Relaxed structures: amorphous Hf76Al14Si5Zr5 oxynitride with 33% N

A learned potential made each cell by melting and quenching, and DFT then relaxed it at 0 K.

A cell of the glass, with its volume free (Al5Hf29N21O42Si2Zr2), relaxed in r2SCAN+rVV10:
101
Lattice="10.6753 0 0 0 10.6753 0 0 0 10.6753" pbc="T T T"
Hf 2.538 2.744 0.049
O 7.155 8.998 0.608
Hf 2.939 10.139 0.787
Zr 10.431 1.021 0.929
Hf 8.185 4.286 0.95
N 4.385 6.108 0.887
Hf 5.241 8.052 0.925
N 8.071 6.339 1.109
Hf 2.031 6.854 1.157
O 9.032 2.409 1.273
N 4.371 2.859 1.271
N 1.359 2.461 1.686
N 1.144 10.408 1.808
O 10.048 4.819 1.877
Al 4.149 4.643 1.957
O 3.368 8.454 1.95
N 0.447 7.359 2.279
N 9.276 0.109 2.444
O 2.366 5.075 2.356
Al 9.422 6.481 2.406
Hf 7.443 9.778 2.479
O 3.79 0.336 2.605
O 6.576 0.967 2.683
N 7.228 3.687 2.748
Al 0.659 3.985 2.737
O 5.66 8.781 2.794
O 8.695 8.261 2.964
Hf 10.661 9.155 3.041
Hf 4.936 2.02 3.13
Hf 8.378 2.01 3.14
Hf 1.592 1.088 3.369
O 10.472 2.596 3.604
Al 3.933 9.14 3.572
O 4.693 4.542 3.651
Hf 6.809 5.178 4.07
O 2.128 9.693 4.094
N 8.783 6.052 4.207
O 3.816 7.442 4.295
O 3.093 2.032 4.439
Hf 2.608 5.825 4.464
N 0.804 4.743 4.558
N 7.556 9.973 4.91
Hf 8.067 7.938 4.987
O 10.14 9.022 5.045
O 0.459 0.666 5.073
O 5.696 1.742 5.23
O 8.634 1.919 5.171
O 4.631 9.565 5.22
O 1.403 7.332 5.335
N 6.428 6.858 5.613
Hf 10.345 3.111 5.651
O 7.083 4.163 5.708
Hf 10.446 6.148 5.654
Hf 9.229 0.127 5.908
Hf 1.462 9.419 5.964
Si 2.771 2.045 6.06
O 3.52 5.707 6.213
Hf 4.563 7.608 6.197
Hf 6.052 10.621 6.161
N 1.475 2.954 6.614
O 3.888 3.102 6.667
O 8.952 7.323 6.669
Hf 5.854 3.06 6.834
N 2.524 0.577 6.905
N 9.558 4.64 6.899
Hf 7.737 5.701 7.147
O 9.884 1.814 7.326
N 2.839 8.602 7.369
O 10.56 9.93 7.38
O 7.813 0.166 7.537
O 1.102 5.822 7.605
O 5.525 9.092 7.6
Hf 2.709 4.418 7.79
O 5.876 5.061 7.789
N 5.258 1.003 8.096
Hf 1.063 1.498 8.232
O 7 2.844 8.403
Hf 3.74 10.302 8.394
Hf 1.923 7.391 8.738
O 3.492 6.074 8.828
Hf 8.6 1.783 8.894
Si 9.953 9.489 8.886
Zr 10.386 4.971 8.997
O 8.537 6.048 9.048
N 1.326 3.385 9.168
O 0.149 8.201 9.2
O 8.447 8.837 9.188
O 4.092 3.586 9.286
Hf 6.599 9.846 9.292
N 10.113 0.37 9.629
Hf 5.222 5.483 9.711
O 6.183 7.308 9.742
O 9.238 3.485 9.77
N 2.506 0.87 9.85
Hf 5.587 2.241 9.96
O 7.172 0.946 10.193
Al 7.957 7.319 10.248
O 1.1 5.977 10.287
N 4.754 9.786 10.346
O 2.443 8.387 10.417
O 6.447 4.023 10.523

A cell of the glass, with its volume free (Al5Hf29N21O42Si2Zr2), relaxed in r2SCAN+rVV10:
101
Lattice="10.6117 0 0 0 10.6117 0 0 0 10.6117" pbc="T T T"
Hf 3.037 0.462 0.039
N 5.179 9.831 0.045
Hf 6.062 1.065 0.119
O 7.871 8.527 0.218
Hf 1.198 8.263 0.365
Hf 8.828 6.256 0.529
O 3.515 4.745 0.649
O 8.049 0.834 0.665
Zr 1.247 4.124 0.821
O 5.907 3.359 0.891
Hf 9.068 2.597 1.01
O 4.273 7.535 1.018
N 6.706 6.109 1.172
O 2.361 2.076 1.269
N 10.585 9.958 1.387
N 0.065 5.604 1.545
O 2.681 9.694 1.505
Hf 4.119 2.933 1.968
Hf 8.654 9.553 1.965
N 4.93 0.971 2.109
Hf 4.78 9.375 2.114
O 0.037 2.871 2.18
Al 6.696 4.469 2.182
Hf 3.72 6.024 2.384
N 8.992 7.461 2.415
O 1.204 7.7 2.405
O 7.729 3.056 2.487
O 2.297 4.385 2.605
Si 10.496 6.694 2.86
N 6.797 9.2 2.957
N 5.084 4.684 3.075
Hf 1.344 9.711 3.24
Hf 7.081 7.028 3.267
O 8.634 0.651 3.424
O 4.93 7.509 3.405
Hf 1.503 2.727 3.614
O 7.81 5.216 3.803
Al 7.686 2.057 3.877
O 3.661 9.809 3.855
N 3.567 2.647 4.034
O 2.942 6.154 4.304
Hf 4.529 0.939 4.426
N 9.977 9.409 4.387
N 1.313 0.834 4.513
N 10.561 6.312 4.55
O 6.469 1.11 4.668
O 1.923 8.468 4.78
O 0.65 3.888 4.934
Hf 7.337 9.69 4.889
O 8.854 2.7 5.015
Hf 9.887 0.79 5.135
Hf 4.443 4.445 5.102
Hf 3.869 7.98 5.099
Hf 9.227 4.695 5.336
Al 1.554 5.437 5.296
O 7.385 7.675 5.282
O 5.485 9.463 5.719
Hf 0.18 8.153 5.772
N 4.876 6.316 6.141
O 5.406 3.191 6.225
O 2.819 4.53 6.29
O 8.399 0.079 6.436
O 4.014 0.868 6.484
O 7.632 5.126 6.605
Hf 1.95 0.717 6.699
O 0.148 1.61 6.803
O 1.527 6.57 6.751
Hf 6.612 6.781 7.118
O 3.613 8.328 7.175
N 1.188 9.521 7.155
O 9.622 7.545 7.337
N 10.062 4.612 7.41
Hf 3.496 6.087 7.746
Hf 5.24 9.902 7.743
Zr 4.626 2.485 7.916
Al 8.084 0.852 8.035
O 2.26 2.08 8.179
N 6.733 8.607 8.233
Si 2.359 8.893 8.208
O 8.832 2.397 8.325
Hf 0.333 2.931 8.335
Hf 0.363 6.263 8.443
N 6.257 0.935 8.455
Hf 8.167 4.301 8.491
O 3.848 4.282 8.629
O 3.387 10.169 8.695
O 6.292 3.624 8.811
N 5.201 6.492 8.949
Hf 8.698 8.48 8.893
O 7.927 6.342 9.069
O 9.223 10.425 9.055
N 2.158 7.485 9.176
O 1.158 4.605 9.43
O 1.349 10.064 9.866
N 10.19 7.46 10.019
O 4.314 1.945 10.06
Hf 5.181 4.742 10.062
O 0.043 1.984 10.234
Al 10.431 0.217 10.339
Hf 5.941 7.783 10.357
N 8.852 4.228 10.509

A cell of the glass, with its volume free (Al6Hf28N20O41SiZr2), relaxed in r2SCAN+rVV10:
98
Lattice="10.741 0 0 0 10.741 0 0 0 10.741" pbc="T T T"
O 4.51 6.113 0.098
Hf 0.822 2.323 0.225
Si 0.563 7.856 0.224
N 1.46 6.408 0.287
O 9.674 7.425 0.268
O 2.775 0.958 0.398
N 3.566 9.112 0.43
Hf 7.072 2.587 0.637
Hf 8.959 5.275 0.737
Hf 7.977 8.613 0.738
N 5.066 3.169 0.948
O 1.972 3.903 1.117
O 0.769 9.107 1.328
O 0.126 1.245 1.628
Zr 5.842 5.303 1.626
N 7.604 6.803 1.636
Al 1.189 5.352 1.798
O 8.948 10.005 1.861
N 7.718 4.11 2.003
Zr 2.717 9.991 2.018
O 10.238 5.214 2.327
O 6.724 1.64 2.464
Al 10.58 10.504 2.491
O 6.609 9.411 2.626
O 4.071 0.638 2.988
Hf 4.916 2.476 3.001
O 5.46 6.774 2.987
O 2.113 6 3.13
O 4.619 4.511 3.164
Hf 7.85 0.26 3.428
Hf 7.234 7.612 3.543
N 3.354 8.619 3.497
O 1.29 10.346 3.505
Hf 8.786 4.401 3.877
O 9.753 0.474 4.027
Hf 4.948 9.738 4.04
Hf 3.915 6.357 4.199
O 0.351 7.853 4.478
O 8.468 9.027 4.485
O 8.459 2.468 4.712
O 8.454 6.461 4.794
N 10.498 4.425 4.94
O 7.021 4.478 4.94
Hf 1.093 5.932 4.865
N 6.494 0.435 5.054
O 4.963 2.534 5.112
Hf 1.91 9.304 5.103
N 5.987 8.24 5.171
O 2.74 4.857 5.336
N 3.77 9.976 5.829
Hf 9.83 1.307 5.921
Hf 9.721 8.117 5.884
Hf 6.823 2.699 5.968
N 2.598 7.445 5.96
N 4.9 6.13 6.087
Hf 7.222 9.626 6.139
O 1.015 0.726 6.239
Hf 6.995 5.966 6.396
Hf 4.294 1.046 6.57
Al 10.153 4.627 6.699
O 3.095 2.637 6.828
O 0.072 6.32 6.832
Hf 4.453 8.132 6.788
N 9.152 10.256 6.788
O 0.601 8.922 6.934
Hf 3.86 4.539 6.958
O 8.108 7.721 7.174
O 6.063 4.212 7.274
O 8.172 1.871 7.357
N 10.563 3.006 7.447
O 8.539 4.807 7.4
O 5.775 1.71 7.667
Hf 1.463 1.933 7.838
Hf 1.69 7.316 7.88
N 6.119 9.586 7.851
O 2.461 5.44 8.23
O 6.283 6.557 8.403
O 3.425 0.666 8.478
Hf 10.257 9.925 8.574
Hf 7.056 0.554 8.726
N 3.505 8.179 8.652
Al 7.06 8.197 8.681
Hf 8.964 3.29 8.899
Al 6.078 4.867 8.98
O 4.473 4.072 9.141
N 0.64 0.68 9.317
N 0.836 8.562 9.425
O 2.268 3.014 9.509
O 8.401 9.412 9.482
Hf 2.55 9.931 9.634
O 8.323 1.625 9.98
Hf 4.129 2.082 10.127
N 7.389 4.329 10.09
Hf 2.795 4.991 10.232
O 5.862 1.03 10.254
Al 4.519 7.866 10.283
O 6.286 8.285 10.341
N 10.15 3.795 10.464

A cell of the glass, with its volume free (Al5Hf29N21O42Si2Zr2), relaxed in r2SCAN+rVV10:
101
Lattice="10.7851 0 0 0 10.7851 0 0 0 10.7851" pbc="T T T"
Hf 9.411 0.109 0.137
Zr 1.228 2.796 0.317
Hf 6.238 0.939 0.363
N 2.124 7.307 0.391
Hf 4.303 7.243 0.518
O 1.118 4.826 0.596
Hf 2.063 9.6 0.616
O 8.057 1.826 0.672
O 9.04 8.501 0.779
Al 10.693 7.813 0.892
O 9.08 4.834 1.042
N 7.033 9.976 1.199
Hf 4.883 4.199 1.273
N 1.748 0.745 1.376
O 3.183 3.118 1.405
O 6.017 7.626 1.503
O 3.862 9.083 1.478
N 10.589 2.858 1.892
N 5.255 0.948 2.077
Hf 8.258 3.294 2.098
Al 10.714 4.743 2.066
O 4 5.934 2.176
O 0.987 8.719 2.242
N 9.79 10.737 2.221
O 10.731 6.573 2.319
Hf 3.352 1.398 2.419
N 6.538 4.429 2.406
Hf 2.075 6.713 2.517
Hf 8.497 9.279 2.581
Hf 5.425 9.71 2.624
O 8.141 7.068 2.776
Hf 0.333 1.265 3.022
O 1.546 4.937 3.33
Hf 6.38 6.382 3.304
O 9.442 4.56 3.614
O 8.033 2.187 3.915
N 2.337 2.176 3.96
O 7.091 10.387 3.977
O 2.649 7.84 4.137
O 3.864 10.464 4.101
N 5.67 8.213 4.204
Hf 9.381 6.555 4.319
Zr 0.61 8.873 4.283
N 9.328 8.725 4.464
Hf 2.689 4.022 4.709
Si 7.245 1.041 4.775
O 10.471 2.12 4.776
O 4.592 4.609 4.896
N 0.984 10.719 4.857
N 7.504 6.542 5.234
O 0.457 7.027 5.228
O 5.892 1.65 5.401
Hf 9.203 3.497 5.379
Hf 4.061 8.668 5.354
Hf 2.766 0.834 5.53
Hf 7.381 8.665 5.545
O 8.256 0.5 6.027
O 7.434 3.925 5.998
Hf 10.417 0.677 6.287
O 3.467 2.64 6.281
Hf 5.487 3.476 6.329
O 9.792 5.271 6.275
O 1.71 4.645 6.379
Al 0.623 6.018 6.653
O 3.313 10.082 6.739
N 6.036 9.546 6.876
O 3.936 7.494 7.034
O 1.381 1.503 7.13
O 9.675 2.512 7.238
Hf 7.993 5.934 7.221
O 8.598 7.905 7.184
N 0.07 9.955 7.559
N 6.152 5.284 7.682
Hf 7.082 0.153 7.968
Hf 2.433 3.384 8.016
O 6.639 2.183 8.074
O 0.609 6.903 8.143
O 4.432 3.776 8.204
Hf 4.447 6.097 8.406
Hf 4.444 9.397 8.378
Hf 10.015 8.508 8.643
Si 9.894 3.049 8.797
Hf 1.185 0.313 8.902
O 0.521 3.921 8.94
O 2.63 5.304 8.971
N 8.607 4.229 9.064
Hf 6.489 3.809 9.154
N 8.38 9.915 9.278
O 2.384 2.024 9.494
O 7.903 6.855 9.544
N 5.097 7.806 9.512
N 5.745 10.534 9.488
O 2.838 10.04 9.55
N 10.389 1.635 9.757
Al 1.273 6.025 9.903
Al 8.952 5.632 10.288
O 10.394 6.692 10.307
N 0.262 9.584 10.305
O 5.049 5.385 10.446
Hf 7.05 8.617 10.356
O 5.679 2.884 10.738

A cell of the glass, with its volume free (Al6Hf28N20O41Si2Zr), relaxed in r2SCAN+rVV10:
98
Lattice="10.5975 0 0 0 10.5975 0 0 0 10.5975" pbc="T T T"
Hf 5.076 4.439 0.05
N 1.489 7.849 0.15
N 4.074 8.735 0.13
O 8.552 2.101 0.379
Hf 8.916 0.133 0.497
Hf 4.028 1.486 0.626
Hf 8.031 6.658 0.624
O 2.372 0.312 0.971
O 6.689 5.224 1.072
O 9.16 4.453 1.171
Hf 5.886 9.195 1.195
O 0.754 2.577 1.264
N 5.647 2.76 1.275
O 9.869 6.793 1.455
Hf 3.144 7.448 1.532
Zr 0.169 8.696 1.514
Hf 2.319 4.063 1.683
Hf 7.529 3.294 1.809
N 4.013 5.528 1.777
O 4.974 0.202 2.094
O 7.758 10.075 2.093
O 10.228 0.222 2.253
Al 1.507 1.225 2.35
N 7.086 7.554 2.278
Al 10.085 5.294 2.442
N 3.121 2.399 2.488
O 1.15 5.221 2.752
O 1.719 8.189 2.819
N 4.593 8.186 2.814
Hf 5.639 6.231 2.998
Hf 4.89 2.792 3.381
O 9.888 8.388 3.422
N 7.937 2.166 3.527
O 6.548 4.314 3.467
O 2.522 0.08 3.552
Al 9.525 1.111 3.681
Hf 7.982 8.803 3.668
O 9.14 4.941 3.945
Hf 4.377 9.93 3.861
O 0.58 1.681 3.998
Al 0.768 8.15 4.293
O 5.262 1.239 4.609
Al 7.871 3.768 4.732
O 4.177 4.065 4.683
O 6.4 9.515 4.892
O 8.836 10.504 4.908
O 5.471 6.541 5.02
O 8.128 7.225 5.049
Hf 1.748 0.628 5.332
Al 9.461 6.103 5.281
Hf 7.144 1.021 5.361
N 0.599 6.708 5.371
N 0.898 9.389 5.626
O 3.582 9.721 5.801
O 8.598 2.443 5.898
O 1.144 4.044 6.048
O 6.697 4.115 6.141
Hf 4.802 4.965 6.295
Si 1.489 5.584 6.267
O 3.049 6.195 6.267
Hf 6.57 7.74 6.312
O 9.173 5.001 6.608
O 0.234 1.136 6.668
O 2.976 1.469 6.707
Hf 1.892 8.13 6.912
Hf 10.239 3.046 7.026
Hf 9.901 9.955 7.084
O 8.381 8.569 7.179
O 6.264 1.155 7.257
Hf 4.491 10.582 7.444
O 3.629 3.683 7.74
N 6.06 6.27 7.682
N 5.803 9.024 7.783
N 1.21 6.154 7.925
Hf 7.656 4.864 7.993
Si 2.787 2.234 8.174
O 3.253 8.857 8.234
N 0.556 8.813 8.299
N 8.821 0.265 8.654
N 1.229 2.874 8.662
N 8.961 3.247 8.654
Hf 7.363 1.737 9.012
Hf 4.799 7.667 9.045
Hf 7.545 9.189 8.961
N 3.536 0.944 9.101
Hf 2.34 4.726 9.063
O 6.369 3.673 9.169
O 8.751 6.179 9.278
Hf 0.096 7.047 9.383
O 3.958 5.892 9.524
Hf 2.127 9.712 9.906
N 6.707 0.073 10.225
O 6.513 7.766 10.204
Hf 10.314 3.296 10.28
O 0.834 5.032 10.409
N 3.305 3.417 10.501
O 8.936 8.571 10.559
O 0.224 10.224 10.572

A cell of the glass, with its volume free (Al5Hf29N21O42Si2Zr2), relaxed in r2SCAN+rVV10:
101
Lattice="10.7665 0 0 0 10.7665 0 0 0 10.7665" pbc="T T T"
O 10.569 7.221 0.066
O 7.424 6.361 0.209
N 6.536 3.386 0.356
N 8.184 8.915 0.523
N 8.018 1.045 0.561
O 5.298 1.157 0.614
O 2.982 2.012 0.596
O 4.817 9.267 0.717
N 4.254 5.171 0.789
Hf 1.295 8.689 0.777
Al 8.191 2.9 1
Hf 4.61 3.164 1.282
N 9.808 3.815 1.373
Hf 2.493 5.483 1.433
Zr 8.97 7.24 1.431
Hf 9.322 10.506 1.403
N 2.365 10.365 1.584
O 5.881 7.378 1.907
N 2.398 7.507 2.076
Hf 6.516 1.021 2.323
Hf 1.883 1.435 2.321
O 10.48 8.634 2.261
O 10.736 0.917 2.357
O 2.544 3.725 2.457
Hf 4.357 8.646 2.605
O 7.803 2.692 2.822
N 4.786 2.029 3.088
O 8.326 5.622 3.053
O 8.436 0.123 3.199
Hf 9.409 3.813 3.344
O 5.069 4.768 3.343
N 5.739 10.161 3.279
Hf 6.38 6.257 3.534
O 8.005 7.984 3.669
Hf 1.371 8.485 3.873
Al 10.036 0.599 4.125
O 3.225 9.561 4.133
Hf 3.708 3.618 4.198
O 2.534 1.734 4.316
O 5.05 7.561 4.274
O 10.47 2.347 4.429
O 10.426 5.191 4.486
O 0.623 10.25 4.496
Hf 4.339 0.429 4.551
Hf 7.458 9.742 4.685
N 2.397 7.058 4.945
Zr 9.046 6.629 5.069
O 2.072 4.249 5.302
N 10.69 7.836 5.335
O 7.023 6.121 5.526
Al 4.005 7.269 5.637
N 6.208 0.44 5.661
O 4.882 3.068 5.731
N 9.143 10.712 5.68
Hf 1.077 6.005 5.946
Hf 1.121 2.59 5.98
Al 6.307 2.159 6.209
O 7.867 2.915 6.203
O 7.123 8.656 6.336
Hf 10.76 9.615 6.516
O 1.348 0.702 6.586
O 4.464 5.799 6.648
O 3.905 0.206 6.721
N 9.59 5.847 7.001
O 10.324 2.879 7.137
N 4.612 8.28 7.087
Hf 8.939 1.314 7.263
Hf 6.294 6.919 7.335
Hf 5.754 10.018 7.375
Si 2.505 0.041 7.526
O 1.988 9.242 7.469
O 2.592 3.125 7.553
Hf 4.612 3.968 7.588
Hf 8.549 4.252 7.828
O 5.737 2.224 7.909
N 1.67 6.342 7.975
O 9.918 8.277 8.108
N 10.172 0.052 8.241
N 6.541 4.976 8.223
O 7.531 0.067 8.339
Hf 3.149 7.671 8.458
Hf 10.562 6.438 8.79
O 7.095 8.304 8.817
O 8.22 2.457 8.884
N 2.352 0.701 9.101
Hf 8.849 9.475 9.216
O 5.184 10.591 9.243
Al 0.476 0.658 9.547
Hf 2.304 2.867 9.528
N 9.69 4.723 9.497
O 4.948 6.968 9.479
O 4.237 3.694 9.553
Hf 6.594 1.52 9.692
O 2.628 8.787 10.033
N 0.403 2.334 10.169
Hf 5.952 5.149 10.231
Si 10.601 3.858 10.62
O 10.653 10.112 10.638
O 1.395 4.625 10.675
Hf 6.264 8.132 10.729
Hf 3.656 10.763 10.693
